Relaxed crystal structures

Cu2HgGeTe2Se2 (C2), relaxed in HSE06:
{"group": "C2", "cell": {"a": 12.958, "b": 6, "c": 5.994, "beta": 116.53}, "sites": [["Cu", "4c", 0.2499, 0, 0.2783], ["Hg", "2a", 0, 0.505, 0], ["Ge", "2b", 0, 0.0289, 0.5], ["Te", "4c", 0.1394, 0.7789, 0.8668], ["Se", "4c", 0.13, 0.2413, 0.3952]]}
